Relaxed structures from a DFT study of interstitial C next to interstitial F in Si (Fd-3m)

They can include metastable forms and reference structures, such as a clean host or a free molecule. Learned potentials proposed many of the starting structures, and made any amorphous part.

A periodic cell (CFSi256, net moment 1 μB), relaxed in HSE06:
258
Lattice="-10.8781 10.8781 10.8781 10.8781 -10.8781 10.8781 10.8781 10.8781 -10.8781" pbc="T T T"
Si 10.871 8.159 -8.158
Si 8.164 10.86 -8.154
Si 9.497 6.81 -6.802
Si 12.232 9.516 -6.795
Si 9.515 12.232 -6.791
Si 6.798 14.953 -6.796
Si 7.019 9.598 -6.526
Si 5.44 16.311 -5.433
Si 5.469 5.312 -5.286
Si 8.285 8.128 -5.286
Si 5.464 10.941 -5.345
Si 9.514 4.084 -4.076
Si 12.229 6.804 -4.082
Si 4.078 14.949 -4.076
Si 4.066 4.003 -3.979
Si 6.811 6.786 -4.019
Si 4.079 9.519 -4.037
Si 9.594 9.531 -3.98
Si 6.816 12.286 -4.01
Si 5.444 2.668 -2.656
Si 2.709 5.427 -2.683
Si 8.172 5.426 -2.68
Si 13.594 5.443 -2.731
Si 5.439 8.159 -2.684
Si 10.929 8.153 -2.656
Si 2.715 10.882 -2.696
Si 8.17 10.888 -2.683
Si 5.436 13.629 -2.677
Si 12.238 4.084 -1.369
Si 17.674 4.07 -1.36
Si 4.076 17.675 -1.362
Si 4.074 1.323 -1.322
Si 1.351 4.067 -1.337
Si 6.802 4.065 -1.332
Si 4.075 6.794 -1.337
Si 9.532 6.795 -1.332
Si 1.349 9.525 -1.341
Si 6.803 9.522 -1.337
Si 4.073 12.248 -1.341
Si 2.715 2.706 0.014
Si 8.166 2.707 0.013
Si 13.596 2.723 -0.016
Si 19.03 2.7 0.004
Si -0.012 5.432 0.013
Si 5.438 5.433 0.014
Si 10.89 5.431 0.013
Si 16.314 5.435 -0.007
Si 2.711 8.161 0.011
Si 8.164 8.159 0.014
Si 5.436 10.886 0.011
Si 2.707 13.61 0.008
Si 2.715 19.031 -0.003
Si 12.266 1.332 1.337
Si 1.35 1.349 1.365
Si 6.803 1.347 1.367
Si 17.661 1.338 1.362
Si 4.077 4.071 1.367
Si 9.536 4.062 1.368
Si 14.959 4.074 1.352
Si 1.351 6.796 1.364
Si 6.8 6.798 1.366
Si 12.251 6.794 1.367
Si 4.064 9.533 1.365
Si 9.527 9.521 1.367
Si 6.801 12.246 1.364
Si 1.319 12.279 1.365
Si 4.073 14.967 1.362
Si 1.35 17.678 1.357
Si 13.673 -0.076 2.615
Si 5.44 -2.722 2.727
Si 10.878 -2.719 2.718
Si 2.714 -0.012 2.717
Si 8.167 -0.009 2.722
Si -0.006 2.712 2.724
Si 5.441 2.71 2.719
Si 10.905 2.692 2.712
Si 16.316 2.719 2.718
Si 2.715 5.436 2.718
Si 8.167 5.43 2.715
Si 13.606 5.43 2.722
Si -0.009 8.161 2.717
Si 5.432 8.165 2.716
Si 10.888 8.157 2.719
Si 2.693 10.904 2.713
Si 8.162 10.882 2.718
Si 5.436 13.606 2.717
Si -0.061 13.658 2.712
Si 2.711 16.324 2.72
Si 16.238 -2.641 3.491
F 15.096 -1.5 3.827
Si 4.075 -4.075 4.078
Si 9.523 -4.079 4.082
Si 6.804 -1.366 4.081
Si 12.258 -1.37 4.055
Si 4.078 1.346 4.07
Si 9.533 1.348 4.076
Si 14.967 1.339 4.055
Si 1.355 4.075 4.074
Si 6.805 4.071 4.071
Si 12.249 4.064 4.076
Si -1.371 6.798 4.069
Si 4.077 6.798 4.071
Si 9.526 6.792 4.071
Si 1.351 9.526 4.07
Si 6.799 9.52 4.071
Si 4.071 12.246 4.07
Si -1.37 12.252 4.074
Si 1.346 14.967 4.074
Si 14.878 -4.3 4.352
Si 5.441 -5.428 5.429
Si 10.875 -5.439 5.449
Si 2.716 -2.718 5.441
Si 8.164 -2.721 5.445
Si 5.44 -0.009 5.432
Si 10.896 -0.015 5.428
Si -2.72 2.722 5.449
Si 2.717 2.705 5.422
Si 8.167 2.711 5.428
Si 13.612 2.701 5.428
Si -0.011 5.438 5.422
Si 5.441 5.434 5.421
Si 10.887 5.43 5.428
Si -2.731 8.157 5.429
Si 2.714 8.162 5.421
Si 8.163 8.156 5.421
Si -5.441 10.881 5.441
Si -0.009 10.886 5.426
Si 5.435 10.884 5.421
Si -2.723 13.613 5.43
Si 2.711 13.606 5.426
Si -0.016 16.321 5.43
Si 13.534 -2.745 5.533
Si 0.004 -0.003 5.452
Si 6.801 -4.081 6.801
Si 4.08 -1.361 6.799
Si 9.526 -1.359 6.802
Si 6.803 1.35 6.783
Si 1.364 1.361 6.802
Si 12.246 1.352 6.795
Si -1.357 4.083 6.799
Si 4.079 4.063 6.765
Si 9.525 4.072 6.785
Si -4.078 6.797 6.801
Si 1.344 6.801 6.767
Si 6.802 6.796 6.775
Si 12.248 6.794 6.783
Si -6.798 9.517 6.799
Si -1.377 9.523 6.776
Si 4.075 9.523 6.776
Si 9.535 9.518 6.765
Si -4.085 12.246 6.796
Si 1.352 12.245 6.783
Si 6.796 12.253 6.767
Si 4.074 14.974 6.776
Si 12.189 -4.097 6.868
Si 5.436 2.706 8.129
Si 2.698 5.415 8.097
Si 8.162 5.436 8.133
Si -0.024 8.157 8.122
Si 5.439 8.159 8.123
Si 10.892 8.161 8.129
Si -2.724 10.881 8.147
Si 2.713 10.884 8.131
Si 8.182 10.899 8.097
Si 5.44 13.621 8.122
Si 10.878 -8.159 8.16
Si 8.156 -5.444 8.164
Si 5.441 -2.719 8.158
Si 10.847 -2.717 8.201
Si 2.725 0 8.162
Si 8.162 0.005 8.158
Si 0 2.719 8.16
Si 10.881 2.716 8.152
Si -2.715 5.441 8.164
Si 13.592 5.435 8.158
Si -5.44 8.157 8.158
Si -8.159 10.872 8.162
Si -0.002 13.599 8.154
Si 4.052 6.77 9.43
Si 6.827 9.546 9.431
Si 4.08 -4.08 9.513
Si 9.496 -4.084 9.544
Si 6.801 -1.357 9.516
Si -1.348 1.369 9.541
Si 4.085 1.363 9.514
Si 9.515 1.373 9.522
Si -4.075 4.102 9.544
Si 1.364 4.083 9.509
Si 6.801 4.06 9.474
Si 12.224 4.083 9.522
Si -1.351 6.801 9.518
Si 9.538 6.797 9.474
Si -4.079 9.517 9.513
Si 1.32 9.529 9.462
Si 12.234 9.512 9.514
Si -1.365 12.237 9.51
Si 9.515 12.233 9.509
Si 4.068 12.277 9.462
Si 1.396 -1.355 9.556
Si 5.402 5.406 10.783
Si 2.666 8.12 10.753
Si 8.191 8.195 10.783
Si 5.477 10.931 10.753
Si 2.745 -2.723 10.899
Si 8.143 -2.718 10.891
Si 0.013 0.005 10.892
Si 5.444 0.005 10.875
Si 10.865 0.012 10.886
Si -2.713 2.731 10.891
Si 2.723 2.725 10.872
Si 8.148 2.74 10.878
Si 0.019 5.445 10.882
Si 10.857 5.449 10.877
Si -5.441 5.455 10.891
Si -2.716 8.161 10.871
Si -5.436 10.853 10.899
Si -0.004 10.879 10.862
Si 10.872 10.874 10.872
Si 4.156 9.441 11.948
Si 6.646 6.952 12.018
Si 9.507 -6.811 12.243
Si 6.787 -4.083 12.24
Si 4.097 -1.356 12.245
Si 9.508 -1.354 12.24
Si 1.37 1.369 12.243
Si 6.797 1.369 12.235
Si -1.348 4.09 12.243
Si 4.09 4.084 12.227
Si -4.075 6.81 12.24
Si 1.381 6.814 12.24
Si -6.803 9.5 12.245
Si -1.355 9.517 12.23
Si 9.514 9.507 12.227
Si 9.422 4.175 12.251
C 5.4 8.198 12.585
Si 8.149 -5.444 13.595
Si 5.441 -2.721 13.605
Si 2.731 0.005 13.595
Si 8.151 0.008 13.598
Si 0.007 2.725 13.602
Si 5.438 2.726 13.598
Si -2.715 5.448 13.595
Si 2.738 5.433 13.603
Si 7.995 5.602 13.569
Si 1.373 -1.359 14.948
Si -4.079 4.09 14.947
Si 4.085 -4.085 14.959
Si 6.794 -1.356 14.956
Si -1.355 1.364 14.952
Si 4.081 1.365 14.961
Si 1.365 4.082 14.966
Si 6.787 4.101 14.954
Si 2.728 -2.72 16.31
Si 0.014 0.002 16.3
Si -2.718 2.731 16.3
Si 2.723 2.716 16.331
Si 1.358 1.355 17.68
Si -1.364 4.076 17.677

A periodic cell (CFSi256, charge -1), relaxed in HSE06:
258
Lattice="-10.8781 10.8781 10.8781 10.8781 -10.8781 10.8781 10.8781 10.8781 -10.8781" pbc="T T T"
Si 9.54 6.836 -6.797
Si 6.817 9.536 -6.81
Si 10.877 5.448 -5.44
Si 5.451 5.454 -5.432
Si 8.174 8.2 -5.424
Si 5.453 10.877 -5.437
Si 4.087 4.089 -4.086
Si 9.519 4.089 -4.077
Si 14.942 4.1 -4.084
Si 6.813 6.817 -4.077
Si 12.225 6.831 -4.105
Si 4.088 9.522 -4.076
Si 6.83 12.228 -4.083
Si 4.097 14.945 -4.086
Si 9.317 9.465 -3.792
Si 10.875 2.728 -2.713
Si 16.304 2.732 -2.734
Si 8.158 5.441 -2.709
Si 13.576 5.464 -2.734
Si 5.438 8.162 -2.706
Si 2.723 10.876 -2.718
Si 5.459 13.591 -2.73
Si 10.848 8.101 -2.62
Si 8.03 10.908 -2.557
Si 9.516 1.363 -1.358
Si 6.795 4.078 -1.36
Si 12.238 4.09 -1.357
Si 4.075 6.799 -1.357
Si 1.358 9.519 -1.36
Si 4.088 12.233 -1.363
Si 9.504 6.751 -1.289
Si 6.719 9.508 -1.256
Si 2.731 2.736 -0.054
Si 10.878 0.003 -0.001
Si 8.151 2.717 0.007
Si 13.601 2.725 -0.003
Si 5.436 5.437 0.004
Si 10.877 5.406 0.045
Si 8.145 8.148 0.036
Si 2.712 8.157 0.005
Si 2.722 13.593 -0.013
Si 5.384 10.882 0.067
Si 1.385 1.386 1.292
Si 17.653 1.358 1.304
Si 1.365 17.632 1.289
Si 14.965 -1.353 1.355
Si 6.783 1.357 1.359
Si 12.241 1.362 1.357
Si 4.07 4.073 1.351
Si 9.512 4.055 1.387
Si 14.971 4.075 1.364
Si 1.353 6.791 1.355
Si 6.786 6.79 1.383
Si 12.243 6.787 1.38
Si 4.039 9.513 1.401
Si 9.512 9.515 1.383
Si 1.357 12.24 1.355
Si 6.782 12.242 1.39
Si -1.358 14.972 1.359
Si 4.076 14.954 1.351
Si 2.774 0.013 2.597
Si 19.003 -0.013 2.631
Si 0.012 2.753 2.631
Si -0.014 18.981 2.597
Si 10.874 -2.692 2.742
Si 16.331 -2.709 2.719
Si 8.15 -0.002 2.712
Si 13.605 0.006 2.716
Si 5.409 2.708 2.729
Si 10.878 2.703 2.734
Si 16.341 2.707 2.713
Si -2.707 5.414 2.713
Si 2.709 5.425 2.719
Si 8.148 5.426 2.734
Si 13.609 5.426 2.728
Si -0.006 8.151 2.716
Si 5.423 8.152 2.736
Si 10.879 8.15 2.731
Si -2.703 10.877 2.734
Si 2.691 10.882 2.742
Si 8.151 10.877 2.735
Si 0.002 13.606 2.712
Si 5.424 13.607 2.734
Si -2.708 16.346 2.729
Si 2.717 16.319 2.698
Si 1.254 -1.255 3.789
Si -1.175 1.174 3.859
Si 9.511 -4.063 4.088
Si 14.97 -4.065 4.084
Si 4.038 -4.039 4.055
Si 6.786 -1.356 4.07
Si 12.243 -1.341 4.087
Si 4.041 1.338 4.082
Si 9.511 1.349 4.081
Si 14.973 1.357 4.076
Si -3.972 3.971 4.091
Si 1.341 4.061 4.069
Si 6.78 4.066 4.083
Si 12.244 4.068 4.083
Si -1.358 6.783 4.076
Si 4.065 6.786 4.084
Si 9.514 6.79 4.085
Si -4.069 9.512 4.083
Si 1.341 9.513 4.087
Si 6.788 9.516 4.087
Si -1.349 12.245 4.082
Si 4.063 12.244 4.088
Si -4.066 14.975 4.083
Si 1.356 14.97 4.07
C 0.042 -0.042 4.402
Si 2.622 -2.623 5.32
Si 5.403 -5.403 5.425
Si 10.875 -5.427 5.439
Si 8.145 -2.707 5.44
Si 13.605 -2.706 5.437
Si 5.43 0.001 5.438
Si 10.875 0.003 5.443
Si -2.538 2.537 5.395
Si 8.149 2.71 5.437
Si 13.608 2.71 5.438
Si -5.371 5.371 5.425
Si 0 5.424 5.441
Si 5.424 5.427 5.446
Si 10.88 5.43 5.437
Si -2.711 8.147 5.437
Si 2.706 8.151 5.437
Si 8.152 8.153 5.439
Si -5.43 10.876 5.437
Si -0.003 10.88 5.443
Si 5.427 10.881 5.439
Si -2.711 13.606 5.437
Si 2.706 13.611 5.44
Si 2.677 2.703 5.454
Si 0.078 -0.078 6.155
F 1.218 -1.217 6.548
Si 9.51 -6.789 6.791
Si 6.777 -4.064 6.794
Si 12.239 -4.064 6.79
Si 4.046 -1.348 6.773
Si 9.51 -1.35 6.798
Si 6.789 1.358 6.801
Si 12.243 1.352 6.794
Si -1.351 4.047 6.795
Si 4.06 4.065 6.801
Si 9.515 4.068 6.788
Si -4.068 6.781 6.792
Si 1.355 6.79 6.802
Si 6.789 6.791 6.792
Si 12.245 6.79 6.79
Si -6.791 9.511 6.79
Si -1.353 9.513 6.794
Si 4.063 9.516 6.79
Si 9.516 9.516 6.791
Si -4.068 12.241 6.788
Si 1.349 12.246 6.798
Si 6.789 12.245 6.791
Si 1.413 1.561 7.086
Si 8.145 -5.426 8.144
Si 13.6 -5.425 8.142
Si 5.413 -2.699 8.144
Si 10.875 -2.706 8.147
Si 10.876 2.704 8.143
Si -2.713 5.419 8.148
Si 8.155 5.429 8.143
Si 13.608 5.428 8.142
Si -5.428 8.148 8.142
Si 5.425 8.156 8.142
Si 10.882 8.154 8.143
Si -2.705 10.88 8.143
Si 2.706 10.88 8.147
Si 8.153 10.882 8.142
Si -5.43 13.601 8.143
Si 8.149 0.003 8.165
Si 5.436 2.72 8.169
Si 2.715 5.44 8.172
Si 0.002 8.154 8.16
Si 2.777 0.03 8.258
Si -0.031 2.848 8.322
Si 6.79 -6.791 9.502
Si 12.239 -6.784 9.486
Si 4.069 -4.069 9.514
Si 9.512 -4.063 9.496
Si 6.787 -1.36 9.521
Si 9.515 1.362 9.52
Si -4.075 4.075 9.522
Si 6.799 4.082 9.518
Si 12.242 4.056 9.488
Si -6.792 6.791 9.5
Si -1.355 6.789 9.515
Si 4.079 6.802 9.521
Si 9.518 6.785 9.488
Si -4.057 9.514 9.488
Si 1.358 9.519 9.518
Si 6.783 9.517 9.486
Si -6.786 12.238 9.488
Si 4.063 12.243 9.496
Si 1.36 -1.36 9.563
Si -1.376 1.375 9.585
Si 4.127 1.373 9.589
Si 1.369 4.159 9.622
Si 8.152 -8.153 10.849
Si 10.877 -5.42 10.839
Si 10.879 5.409 10.831
Si 8.142 8.146 10.824
Si -8.151 8.151 10.847
Si -5.41 10.877 10.83
Si 5.419 10.879 10.84
Si 5.434 -5.434 10.87
Si 2.722 -2.722 10.904
Si 8.153 -2.724 10.876
Si -0.001 0 10.914
Si 5.471 0 10.923
Si 10.875 -0.001 10.877
Si -2.734 2.734 10.922
Si 2.729 2.732 10.914
Si 8.16 2.727 10.885
Si -5.438 5.437 10.872
Si 5.44 5.442 10.882
Si -0.004 5.494 10.945
Si -2.715 8.155 10.865
Si 2.721 8.166 10.883
Si 9.52 -6.775 12.182
Si 6.802 -4.094 12.242
Si 9.515 -1.363 12.235
Si -4.077 6.801 12.229
Si 6.805 6.807 12.229
Si -6.754 9.512 12.167
Si -1.363 9.52 12.233
Si 9.491 9.492 12.17
Si 4.09 -1.366 12.258
Si 1.363 1.365 12.261
Si 6.822 1.366 12.265
Si -1.364 4.096 12.268
Si 4.087 4.092 12.26
Si 1.364 6.839 12.279
Si 5.452 -2.732 13.606
Si 2.727 -0.002 13.609
Si 0 2.727 13.613
Si 5.452 2.73 13.612
Si -2.729 5.453 13.612
Si 2.725 5.455 13.614
Si -5.441 8.16 13.576
Si 4.123 -4.123 14.964
Si 1.374 -1.375 14.963
Si -1.363 1.362 14.965
Si 4.088 1.364 14.963
Si -4.102 4.101 14.966
Si 1.362 4.09 14.965
Si 2.747 -2.747 16.311
Si 0.006 -0.006 16.314
Si -2.731 2.731 16.312
Si 2.724 2.725 16.317
Si 1.362 1.361 17.669
Si 2.724 -0.004 19.021
Si -0.004 2.725 19.02
Si 1.361 -1.361 20.378
Si -1.361 1.361 20.377
Si -0.001 0 21.732

A periodic cell (CFSi256, net moment 1 μB), relaxed in DD-r2SCAN (8.5% exact exchange):
258
Lattice="-10.8755 10.8755 10.8755 10.8755 -10.8755 10.8755 10.8755 10.8755 -10.8755" pbc="T T T"
Si 10.868 8.157 -8.156
Si 8.162 10.856 -8.151
Si 9.495 6.808 -6.8
Si 12.229 9.513 -6.794
Si 9.513 12.229 -6.789
Si 6.796 14.948 -6.795
Si 7.016 9.593 -6.526
Si 5.439 16.307 -5.431
Si 5.468 5.311 -5.286
Si 8.282 8.126 -5.286
Si 5.465 10.939 -5.343
Si 9.512 4.082 -4.075
Si 12.227 6.802 -4.081
Si 4.077 14.945 -4.075
Si 4.065 4.002 -3.979
Si 6.81 6.783 -4.017
Si 4.078 9.516 -4.036
Si 9.592 9.528 -3.979
Si 6.815 12.284 -4.008
Si 5.443 2.668 -2.656
Si 2.709 5.425 -2.682
Si 8.17 5.423 -2.679
Si 13.591 5.442 -2.73
Si 5.438 8.156 -2.684
Si 10.926 8.151 -2.656
Si 2.715 10.879 -2.695
Si 8.169 10.885 -2.682
Si 5.435 13.625 -2.677
Si 12.236 4.083 -1.369
Si 17.67 4.068 -1.359
Si 4.076 17.67 -1.362
Si 4.073 1.322 -1.322
Si 1.35 4.066 -1.337
Si 6.8 4.064 -1.332
Si 4.074 6.792 -1.337
Si 9.53 6.793 -1.332
Si 1.349 9.522 -1.341
Si 6.802 9.519 -1.337
Si 4.072 12.245 -1.341
Si 2.714 2.705 0.014
Si 8.164 2.706 0.013
Si 13.594 2.722 -0.016
Si 19.026 2.699 0.004
Si -0.012 5.43 0.013
Si 5.437 5.431 0.014
Si 10.888 5.429 0.013
Si 16.31 5.433 -0.006
Si 2.711 8.159 0.011
Si 8.163 8.157 0.014
Si 5.435 10.883 0.011
Si 2.707 13.606 0.008
Si 2.714 19.026 -0.003
Si 12.26 1.334 1.335
Si 1.35 1.348 1.365
Si 6.802 1.346 1.366
Si 17.657 1.336 1.362
Si 4.076 4.069 1.366
Si 9.533 4.061 1.367
Si 14.955 4.072 1.352
Si 1.351 6.794 1.364
Si 6.798 6.796 1.366
Si 12.248 6.792 1.366
Si 4.063 9.53 1.364
Si 9.525 9.518 1.366
Si 6.8 12.242 1.364
Si 1.319 12.274 1.365
Si 4.073 14.963 1.362
Si 1.35 17.673 1.357
Si 13.666 -0.072 2.611
Si 5.439 -2.722 2.726
Si 10.877 -2.719 2.718
Si 2.714 -0.012 2.716
Si 8.165 -0.01 2.722
Si -0.006 2.711 2.723
Si 5.44 2.708 2.718
Si 10.901 2.693 2.712
Si 16.312 2.717 2.718
Si 2.715 5.434 2.718
Si 8.165 5.429 2.714
Si 13.603 5.429 2.722
Si -0.009 8.159 2.716
Si 5.431 8.163 2.715
Si 10.885 8.154 2.718
Si 2.693 10.901 2.713
Si 8.16 10.879 2.718
Si 5.435 13.602 2.716
Si -0.06 13.654 2.711
Si 2.711 16.32 2.719
Si 16.233 -2.639 3.487
F 15.095 -1.501 3.823
Si 4.074 -4.075 4.077
Si 9.521 -4.078 4.081
Si 6.803 -1.366 4.08
Si 12.255 -1.37 4.054
Si 4.077 1.345 4.069
Si 9.531 1.348 4.075
Si 14.963 1.339 4.054
Si 1.355 4.073 4.073
Si 6.803 4.069 4.07
Si 12.246 4.063 4.075
Si -1.371 6.796 4.068
Si 4.076 6.796 4.07
Si 9.524 6.79 4.07
Si 1.351 9.523 4.069
Si 6.797 9.518 4.07
Si -1.369 12.248 4.073
Si 4.07 12.243 4.069
Si 1.345 14.963 4.073
Si 14.877 -4.298 4.349
Si 5.439 -5.428 5.428
Si 10.873 -5.439 5.448
Si 2.716 -2.718 5.439
Si 8.163 -2.72 5.444
Si 5.439 -0.009 5.431
Si 10.894 -0.016 5.426
Si -2.718 2.721 5.448
Si 2.717 2.704 5.42
Si 8.165 2.71 5.426
Si 13.609 2.7 5.426
Si -0.011 5.436 5.421
Si 5.44 5.432 5.419
Si 10.884 5.429 5.426
Si -2.73 8.154 5.428
Si 2.713 8.16 5.42
Si 8.162 8.154 5.419
Si -5.439 10.878 5.439
Si -0.008 10.883 5.425
Si 5.434 10.881 5.42
Si -2.722 13.609 5.429
Si 2.711 13.602 5.425
Si -0.016 16.316 5.429
Si 13.53 -2.747 5.533
Si 0.004 -0.004 5.451
Si 6.799 -4.08 6.799
Si 4.079 -1.361 6.797
Si 9.524 -1.359 6.8
Si 6.802 1.349 6.781
Si 1.365 1.36 6.8
Si 12.243 1.351 6.793
Si -1.356 4.082 6.798
Si 4.079 4.061 6.763
Si 9.523 4.071 6.784
Si -4.077 6.795 6.799
Si 1.344 6.799 6.766
Si 6.8 6.793 6.773
Si 12.245 6.792 6.781
Si -6.796 9.515 6.797
Si -1.376 9.52 6.775
Si 4.074 9.52 6.774
Si 9.533 9.515 6.763
Si -4.083 12.242 6.794
Si 1.352 12.242 6.781
Si 6.795 12.25 6.766
Si 4.074 14.97 6.775
Si 12.186 -4.097 6.867
Si 5.435 2.705 8.127
Si 10.879 2.715 8.15
Si 2.698 5.413 8.095
Si 8.16 5.434 8.131
Si -0.023 8.155 8.12
Si 5.438 8.156 8.12
Si 10.889 8.159 8.127
Si -2.724 10.878 8.145
Si 2.713 10.881 8.129
Si 8.181 10.896 8.095
Si 5.439 13.617 8.12
Si 10.875 -8.158 8.158
Si 8.154 -5.443 8.162
Si 5.44 -2.718 8.156
Si 10.844 -2.717 8.199
Si 2.725 -0.001 8.161
Si 8.16 0.005 8.156
Si 0.001 2.718 8.158
Si -2.714 5.439 8.162
Si 13.589 5.434 8.156
Si -5.439 8.154 8.156
Si -8.157 10.869 8.161
Si -0.002 13.595 8.152
Si 4.051 6.768 9.428
Si 6.826 9.543 9.428
Si 4.079 -4.079 9.511
Si 9.494 -4.083 9.541
Si 6.799 -1.357 9.513
Si -1.347 1.368 9.539
Si 4.084 1.362 9.512
Si 9.513 1.372 9.519
Si -4.074 4.1 9.541
Si 1.364 4.081 9.507
Si 6.799 4.058 9.472
Si 12.222 4.081 9.519
Si -1.35 6.799 9.516
Si 9.535 6.794 9.472
Si -4.078 9.514 9.511
Si 1.321 9.526 9.46
Si 12.231 9.509 9.512
Si -1.365 12.234 9.507
Si 9.513 12.23 9.507
Si 4.067 12.273 9.46
Si 1.396 -1.355 9.554
Si 2.666 8.118 10.75
Si 5.476 10.927 10.75
Si 5.401 5.405 10.78
Si 8.189 8.193 10.78
Si 2.744 -2.723 10.896
Si 8.141 -2.718 10.888
Si 0.013 0.004 10.89
Si 5.443 0.004 10.873
Si 10.863 0.011 10.883
Si -2.712 2.73 10.888
Si 2.723 2.724 10.87
Si 8.146 2.739 10.875
Si 0.019 5.444 10.88
Si 10.855 5.448 10.875
Si -5.439 5.453 10.888
Si -2.715 8.159 10.869
Si -5.434 10.85 10.896
Si -0.004 10.876 10.859
Si 10.869 10.87 10.87
Si 4.156 9.438 11.944
Si 6.644 6.949 12.014
Si 9.505 -6.81 12.24
Si 6.786 -4.083 12.238
Si 4.096 -1.356 12.242
Si 9.506 -1.355 12.238
Si 1.37 1.368 12.24
Si 6.796 1.369 12.232
Si -1.347 4.089 12.24
Si 4.09 4.083 12.224
Si 9.421 4.173 12.247
Si -4.074 6.808 12.238
Si 1.382 6.812 12.238
Si -6.801 9.498 12.242
Si -1.354 9.514 12.227
Si 9.511 9.504 12.224
C 5.399 8.195 12.58
Si 8.147 -5.444 13.592
Si 5.44 -2.721 13.601
Si 2.731 0.005 13.592
Si 8.15 0.007 13.595
Si 0.007 2.724 13.599
Si 5.437 2.725 13.595
Si -2.714 5.446 13.592
Si 2.738 5.432 13.6
Si 7.995 5.599 13.566
Si 1.373 -1.359 14.944
Si -1.355 1.363 14.949
Si -4.078 4.089 14.943
Si 4.085 -4.084 14.956
Si 6.793 -1.356 14.953
Si 4.08 1.364 14.957
Si 1.365 4.08 14.962
Si 6.786 4.099 14.951
Si 2.728 -2.72 16.306
Si 0.014 0.001 16.296
Si -2.717 2.729 16.297
Si 2.722 2.714 16.327
Si 1.358 1.354 17.676
Si -1.363 4.074 17.673
